Relaxed structures from a DFT study of the Σ25 (430)[001] symmetric tilt grain boundary in bcc Nb

They can include metastable forms and reference structures, such as a clean host or a free molecule. Learned potentials proposed many of the starting structures, and made any amorphous part.

One form of the boundary (Nb80), relaxed in r2SCAN:
80
Lattice="3.3034 0 0 0 16.5171 0 0 0 26.6895" pbc="T T T"
Nb 0.476 16.416 0.235
Nb 2.179 2.205 0.621
Nb 0.563 4.445 0.88
Nb 2.203 6.778 1.142
Nb 0.466 9.21 1.432
Nb 1.991 11.538 1.922
Nb 0.324 13.767 2.251
Nb 2.077 16.115 2.496
Nb 0.619 1.934 3.039
Nb 2.342 4.15 3.254
Nb 0.667 6.459 3.44
Nb 2.188 8.853 3.573
Nb 0.153 11.226 4.367
Nb 1.797 13.479 4.598
Nb 0.273 15.846 4.683
Nb 2.402 1.738 5.57
Nb 0.807 3.972 5.683
Nb 2.465 6.269 5.723
Nb 0.802 8.694 5.741
Nb 3.255 13.417 6.92
Nb 1.604 15.816 6.886
Nb 1.548 11.157 7.076
Nb 2.747 8.745 7.919
Nb 0.959 6.345 8.002
Nb 2.56 4.038 8.133
Nb 0.964 1.818 8.301
Nb 2.964 15.99 9.084
Nb 1.406 13.647 9.241
Nb 3.021 11.409 9.54
Nb 1.194 9.054 10.052
Nb 2.726 6.617 10.307
Nb 1.035 4.292 10.541
Nb 2.728 2.091 10.81
Nb 1.195 16.311 11.297
Nb 2.895 13.986 11.594
Nb 1.221 11.731 11.899
Nb 2.825 9.389 12.24
Nb 1.152 6.959 12.57
Nb 2.819 4.626 12.901
Nb 1.184 2.401 13.225
Nb 2.827 0.101 13.58
Nb 1.124 14.312 13.965
Nb 2.74 12.072 14.225
Nb 1.1 9.739 14.487
Nb 2.838 7.307 14.777
Nb 1.312 4.979 15.267
Nb 2.98 2.751 15.595
Nb 1.226 0.402 15.841
Nb 2.684 14.583 16.384
Nb 0.962 12.367 16.598
Nb 2.636 10.058 16.785
Nb 1.116 7.664 16.917
Nb 3.151 5.291 17.712
Nb 1.507 3.038 17.943
Nb 3.03 0.671 18.028
Nb 0.901 14.779 18.915
Nb 2.496 12.545 19.028
Nb 2.502 7.823 19.086
Nb 0.838 10.248 19.068
Nb 1.7 0.701 20.23
Nb 0.048 3.1 20.265
Nb 1.755 5.36 20.421
Nb 0.557 7.772 21.264
Nb 2.344 10.172 21.347
Nb 0.743 12.479 21.478
Nb 2.34 14.699 21.646
Nb 0.339 0.527 22.429
Nb 1.897 2.87 22.586
Nb 0.283 5.108 22.885
Nb 2.109 7.463 23.396
Nb 0.577 9.901 23.651
Nb 2.268 12.225 23.886
Nb 0.576 14.426 24.154
Nb 2.108 0.206 24.642
Nb 0.409 2.531 24.938
Nb 2.083 4.787 25.244
Nb 0.479 7.128 25.585
Nb 2.151 9.558 25.914
Nb 0.484 11.891 26.245
Nb 2.119 14.116 26.57

One form of the boundary (Nb88), relaxed in r2SCAN:
88
Lattice="3.3034 0 0 0 16.5171 0 0 0 29.3392" pbc="T T T"
Nb 3.042 11.829 0.257
Nb 1.461 14.079 0.604
Nb 3.171 16.256 0.878
Nb 1.529 1.946 1.083
Nb 3.129 4.268 1.321
Nb 1.375 6.725 1.599
Nb 2.931 9.151 2.152
Nb 1.313 11.474 2.551
Nb 3.109 13.745 3.06
Nb 1.556 15.921 3.328
Nb 3.239 1.658 3.441
Nb 1.538 3.999 3.588
Nb 3.055 6.427 3.713
Nb 1.091 8.828 4.537
Nb 2.809 11.118 4.778
Nb 1.534 13.474 5.609
Nb 1.64 1.491 5.799
Nb 3.282 3.829 5.829
Nb 3.27 15.71 5.763
Nb 1.595 6.249 5.851
Nb 0.819 11.023 7.034
Nb 2.363 8.677 7.158
Nb 0.222 6.278 8.018
Nb 0.026 1.526 8.143
Nb 1.736 3.873 8.066
Nb 1.668 15.75 8.203
Nb 0.09 13.526 8.381
Nb 2.1 11.216 9.279
Nb 0.465 8.916 9.57
Nb 1.952 6.524 10.151
Nb 0.158 4.082 10.335
Nb 1.737 1.747 10.496
Nb 0.084 16.023 10.645
Nb 1.808 13.86 10.942
Nb 0.294 11.591 11.486
Nb 1.984 9.215 11.882
Nb 0.285 6.78 12.324
Nb 1.862 4.364 12.614
Nb 0.15 2.078 12.866
Nb 1.782 16.396 13.096
Nb 0.158 14.221 13.379
Nb 1.877 11.935 13.731
Nb 0.279 9.505 14.105
Nb 1.947 7.059 14.541
Nb 0.261 4.688 14.927
Nb 1.843 2.438 15.274
Nb 0.133 0.261 15.547
Nb 1.775 14.572 15.752
Nb 0.175 12.249 15.991
Nb 1.928 9.792 16.268
Nb 0.373 7.366 16.822
Nb 1.991 5.044 17.221
Nb 0.195 2.772 17.729
Nb 1.748 0.596 17.997
Nb 0.065 14.859 18.111
Nb 1.765 12.518 18.258
Nb 0.248 10.09 18.383
Nb 2.213 7.689 19.206
Nb 0.494 5.399 19.447
Nb 1.769 3.043 20.279
Nb 0.034 0.807 20.433
Nb 1.709 10.268 20.521
Nb 0.021 12.688 20.499
Nb 1.664 15.027 20.469
Nb 2.485 5.494 21.703
Nb 0.941 7.84 21.828
Nb 3.081 10.239 22.687
Nb 1.567 12.644 22.736
Nb 3.277 14.991 22.812
Nb 1.635 0.767 22.872
Nb 3.213 2.992 23.051
Nb 1.204 5.301 23.948
Nb 2.838 7.601 24.24
Nb 1.351 9.994 24.821
Nb 3.146 12.435 25.005
Nb 1.566 14.77 25.165
Nb 3.22 0.494 25.315
Nb 1.495 2.657 25.611
Nb 3.01 4.927 26.156
Nb 1.319 7.302 26.551
Nb 3.019 9.737 26.994
Nb 1.441 12.153 27.283
Nb 3.154 14.439 27.535
Nb 1.521 0.121 27.766
Nb 3.145 2.296 28.048
Nb 1.426 4.582 28.4
Nb 3.024 7.012 28.775
Nb 1.357 9.458 29.21

One form of the boundary (Nb86), relaxed in r2SCAN:
86
Lattice="3.3034 0 0 0 16.5171 0 0 0 28.683" pbc="T T T"
Nb 1.166 16.239 0.382
Nb 2.794 2.045 0.762
Nb 1.014 4.324 1.257
Nb 2.587 6.503 1.535
Nb 0.907 8.756 1.679
Nb 2.591 11.096 1.83
Nb 1.055 13.531 1.949
Nb 3.022 15.941 2.774
Nb 1.298 1.708 3.007
Nb 2.591 4.051 3.818
Nb 0.866 6.278 3.982
Nb 2.499 8.573 4.028
Nb 0.85 10.925 4.058
Nb 2.528 13.354 4.071
Nb 3.296 1.618 5.28
Nb 1.778 15.793 5.401
Nb 0.61 13.392 6.228
Nb 2.395 10.974 6.277
Nb 2.464 6.312 6.432
Nb 0.797 8.61 6.364
Nb 0.759 4.094 6.613
Nb 2.043 1.787 7.545
Nb 0.384 16.017 7.817
Nb 2.193 13.638 8.35
Nb 0.671 11.197 8.529
Nb 2.383 8.851 8.693
Nb 0.739 6.594 8.878
Nb 2.343 4.418 9.189
Nb 0.559 2.118 9.772
Nb 2.177 16.278 10.152
Nb 0.567 13.883 10.539
Nb 2.284 11.508 10.806
Nb 0.678 9.233 11.037
Nb 2.34 7.002 11.297
Nb 0.662 4.778 11.596
Nb 2.249 2.425 11.997
Nb 0.563 0.01 12.426
Nb 2.223 14.155 12.81
Nb 0.622 11.858 13.157
Nb 2.325 9.647 13.435
Nb 0.692 7.423 13.668
Nb 2.318 5.133 13.902
Nb 0.581 2.704 14.179
Nb 2.138 0.279 14.723
Nb 0.51 14.472 15.103
Nb 2.289 12.193 15.599
Nb 0.717 10.014 15.877
Nb 2.396 7.761 16.02
Nb 0.713 5.421 16.172
Nb 2.248 2.986 16.29
Nb 0.281 0.576 17.116
Nb 2.006 14.809 17.348
Nb 0.712 12.466 18.159
Nb 2.438 10.239 18.323
Nb 0.776 3.163 18.413
Nb 2.454 5.592 18.399
Nb 0.805 7.944 18.369
Nb 0.008 14.899 19.622
Nb 1.525 0.724 19.743
Nb 2.694 3.125 20.569
Nb 0.909 5.543 20.619
Nb 2.507 7.907 20.705
Nb 0.84 10.205 20.774
Nb 2.544 12.423 20.954
Nb 1.261 14.73 21.886
Nb 2.919 0.5 22.159
Nb 1.11 2.879 22.691
Nb 2.632 5.32 22.871
Nb 0.921 7.666 23.035
Nb 2.564 9.923 23.22
Nb 0.961 12.099 23.53
Nb 2.744 14.4 24.113
Nb 1.126 0.239 24.493
Nb 2.736 2.634 24.881
Nb 1.019 5.01 25.147
Nb 2.626 7.284 25.379
Nb 0.963 9.515 25.639
Nb 2.641 11.739 25.937
Nb 1.054 14.092 26.339
Nb 2.74 16.507 26.767
Nb 1.08 2.362 27.152
Nb 2.681 4.659 27.499
Nb 0.979 6.87 27.777
Nb 2.612 9.094 28.009
Nb 0.985 11.384 28.243
Nb 2.723 13.813 28.52

One form of the boundary (Nb78), relaxed in r2SCAN:
78
Lattice="3.3034 0 0 0 16.5171 0 0 0 26.0445" pbc="T T T"
Nb 0.655 14.333 0.12
Nb 2.335 16.491 0.432
Nb 0.666 2.135 0.737
Nb 2.289 4.41 1.022
Nb 0.592 6.813 1.327
Nb 2.185 9.309 1.641
Nb 0.49 11.712 2.118
Nb 2.187 13.999 2.493
Nb 0.676 16.229 2.954
Nb 2.395 1.861 3.203
Nb 0.737 4.115 3.342
Nb 2.315 6.483 3.545
Nb 0.53 8.949 3.739
Nb 1.955 11.346 4.466
Nb 0.359 13.635 4.723
Nb 2.381 15.972 5.539
Nb 0.807 1.662 5.688
Nb 2.457 3.928 5.728
Nb 0.768 6.247 5.793
Nb 2.335 8.662 5.835
Nb 1.65 13.483 6.942
Nb 3.242 11.099 7.004
Nb 2.551 6.268 8.045
Nb 1.019 8.68 7.986
Nb 0.85 3.942 8.135
Nb 2.497 1.678 8.179
Nb 0.928 15.994 8.331
Nb 2.927 13.683 9.155
Nb 1.304 11.393 9.435
Nb 2.783 9.001 10.073
Nb 0.999 6.517 10.302
Nb 2.575 4.144 10.513
Nb 0.911 1.896 10.669
Nb 2.623 16.272 10.927
Nb 1.099 14.057 11.39
Nb 2.792 11.76 11.762
Nb 1.112 9.345 12.188
Nb 2.721 6.85 12.508
Nb 1.028 4.451 12.833
Nb 2.648 2.184 13.142
Nb 0.969 0.026 13.454
Nb 2.637 14.382 13.759
Nb 1.015 12.107 14.045
Nb 2.712 9.704 14.349
Nb 1.118 7.208 14.663
Nb 2.813 4.805 15.14
Nb 1.116 2.518 15.515
Nb 2.627 0.288 15.977
Nb 0.908 14.656 16.226
Nb 2.567 12.402 16.364
Nb 0.988 10.034 16.567
Nb 2.774 7.568 16.761
Nb 1.348 5.172 17.488
Nb 2.945 2.882 17.746
Nb 0.923 0.545 18.561
Nb 2.496 14.855 18.71
Nb 2.535 10.271 18.815
Nb 0.847 12.589 18.75
Nb 0.968 7.855 18.857
Nb 1.654 3.034 19.964
Nb 0.061 5.418 20.026
Nb 2.284 7.837 21.008
Nb 0.752 10.249 21.067
Nb 2.453 12.575 21.157
Nb 0.807 14.839 21.201
Nb 2.375 0.523 21.353
Nb 0.376 2.834 22.178
Nb 2 5.124 22.457
Nb 0.52 7.516 23.096
Nb 2.304 10 23.324
Nb 0.729 12.373 23.536
Nb 2.393 14.621 23.691
Nb 0.681 0.245 23.949
Nb 2.204 2.46 24.412
Nb 0.511 4.758 24.784
Nb 2.191 7.172 25.21
Nb 0.582 9.667 25.53
Nb 2.275 12.066 25.856

The cleaved cell (Nb80), relaxed in r2SCAN:
80
Lattice="3.3034 0 0 0 16.5171 0 0 0 39.6895" pbc="T T F"
Nb 1.133 15.628 7.033
Nb 2.791 13.418 7.227
Nb 1.157 11.159 7.559
Nb 2.839 8.905 7.862
Nb 1.212 6.637 8.136
Nb 2.86 4.352 8.37
Nb 1.172 2.08 8.634
Nb 2.79 16.119 9.042
Nb 1.128 13.778 9.454
Nb 2.79 11.491 9.805
Nb 1.174 9.22 10.107
Nb 2.864 6.909 10.379
Nb 1.234 4.586 10.617
Nb 2.868 2.304 10.886
Nb 1.156 16.477 11.327
Nb 2.753 14.142 11.78
Nb 1.098 11.885 12.131
Nb 2.789 9.561 12.425
Nb 1.207 7.188 12.701
Nb 2.934 4.879 12.969
Nb 1.295 2.621 13.25
Nb 2.873 0.28 13.562
Nb 1.056 14.472 14.142
Nb 2.668 12.245 14.46
Nb 1.065 9.901 14.693
Nb 2.842 7.479 14.922
Nb 1.375 5.138 15.361
Nb 3.091 2.932 15.617
Nb 1.373 0.59 15.756
Nb 2.602 14.748 16.656
Nb 0.905 12.499 16.831
Nb 2.618 10.164 16.972
Nb 1.111 7.749 17.068
Nb 3.184 5.354 17.851
Nb 0.046 0.724 17.972
Nb 1.631 3.114 17.961
Nb 2.508 7.817 19.244
Nb 0.839 10.249 19.237
Nb 2.462 12.549 19.254
Nb 0.728 14.794 19.378
Nb 1.975 0.673 20.171
Nb 0.17 3.034 20.299
Nb 1.8 5.295 20.555
Nb 0.583 7.697 21.411
Nb 2.35 10.091 21.516
Nb 0.709 12.379 21.673
Nb 2.274 14.582 21.876
Nb 0.445 0.364 22.353
Nb 1.985 2.732 22.643
Nb 0.332 5.012 22.996
Nb 2.128 7.395 23.549
Nb 0.579 9.807 23.836
Nb 2.263 12.091 24.082
Nb 0.582 14.298 24.313
Nb 2.16 0.042 24.631
Nb 0.458 2.364 24.949
Nb 2.092 4.679 25.302
Nb 0.466 7.073 25.749
Nb 2.16 9.462 26.133
Nb 0.542 11.752 26.469
Nb 2.211 13.995 26.734
Nb 0.55 16.246 26.98
Nb 2.178 2.025 27.26
Nb 0.492 4.346 27.576
Nb 2.123 6.712 27.948
Nb 0.474 9.096 28.389
Nb 2.158 11.42 28.832
Nb 0.54 13.676 29.117
Nb 2.21 15.966 29.345
Nb 0.545 1.726 29.602
Nb 2.163 4.005 29.882
Nb 0.48 6.337 30.229
Nb 2.117 8.695 30.663
Nb 0.482 11.164 31.092
Nb 2.178 13.427 31.383
Nb 0.554 15.702 31.612
Nb 2.199 1.446 31.866
Nb 0.521 3.697 32.121
Nb 2.14 5.972 32.44
Nb 0.462 8.179 32.656

The cleaved cell (Nb80), relaxed in r2SCAN under constraints:
80
Lattice="3.3034 0 0 0 16.5171 0 0 0 39.6895" pbc="T T F"
Nb 1.132 15.456 7.039
Nb 2.803 13.243 7.222
Nb 1.173 10.96 7.566
Nb 2.827 8.683 7.885
Nb 1.166 6.393 8.186
Nb 2.796 4.111 8.422
Nb 1.121 1.865 8.682
Nb 2.78 15.954 9.052
Nb 1.151 13.613 9.437
Nb 2.824 11.302 9.78
Nb 1.18 9.001 10.103
Nb 2.817 6.671 10.413
Nb 1.144 4.342 10.684
Nb 2.783 2.08 10.972
Nb 1.137 16.301 11.381
Nb 2.803 13.999 11.748
Nb 1.16 11.71 12.068
Nb 2.819 9.362 12.391
Nb 1.173 6.966 12.712
Nb 2.819 4.626 13.038
Nb 1.184 2.401 13.362
Nb 2.827 0.101 13.717
Nb 1.124 14.312 14.102
Nb 2.74 12.072 14.362
Nb 1.1 9.739 14.624
Nb 2.838 7.307 14.914
Nb 1.312 4.979 15.404
Nb 2.98 2.751 15.732
Nb 1.226 0.402 15.978
Nb 2.684 14.583 16.521
Nb 0.962 12.367 16.735
Nb 2.636 10.058 16.922
Nb 1.116 7.664 17.054
Nb 3.151 5.291 17.849
Nb 1.507 3.038 18.08
Nb 3.03 0.671 18.165
Nb 0.901 14.779 19.052
Nb 2.502 7.823 19.223
Nb 0.838 10.248 19.205
Nb 2.496 12.545 19.165
Nb 1.7 0.701 20.367
Nb 0.048 3.1 20.402
Nb 1.755 5.36 20.558
Nb 0.557 7.772 21.401
Nb 2.344 10.172 21.484
Nb 0.743 12.479 21.615
Nb 2.34 14.699 21.783
Nb 0.339 0.527 22.566
Nb 1.897 2.87 22.723
Nb 0.283 5.108 23.022
Nb 2.109 7.463 23.533
Nb 0.577 9.901 23.788
Nb 2.268 12.225 24.023
Nb 0.576 14.426 24.291
Nb 2.108 0.206 24.779
Nb 0.409 2.531 25.075
Nb 2.083 4.787 25.381
Nb 0.479 7.128 25.722
Nb 2.151 9.558 26.051
Nb 0.484 11.891 26.382
Nb 2.156 14.114 26.707
Nb 0.503 16.373 27.049
Nb 2.148 2.172 27.379
Nb 0.491 4.489 27.668
Nb 2.129 6.845 27.96
Nb 0.453 9.227 28.333
Nb 2.106 11.532 28.755
Nb 0.485 13.768 29.09
Nb 2.167 16.065 29.38
Nb 0.519 1.854 29.687
Nb 2.149 4.157 29.962
Nb 0.463 6.491 30.259
Nb 2.091 8.843 30.638
Nb 0.443 11.267 31.052
Nb 2.135 13.504 31.361
Nb 0.516 15.785 31.618
Nb 2.172 1.567 31.908
Nb 0.499 3.855 32.179
Nb 2.114 6.146 32.476
Nb 0.434 8.36 32.65
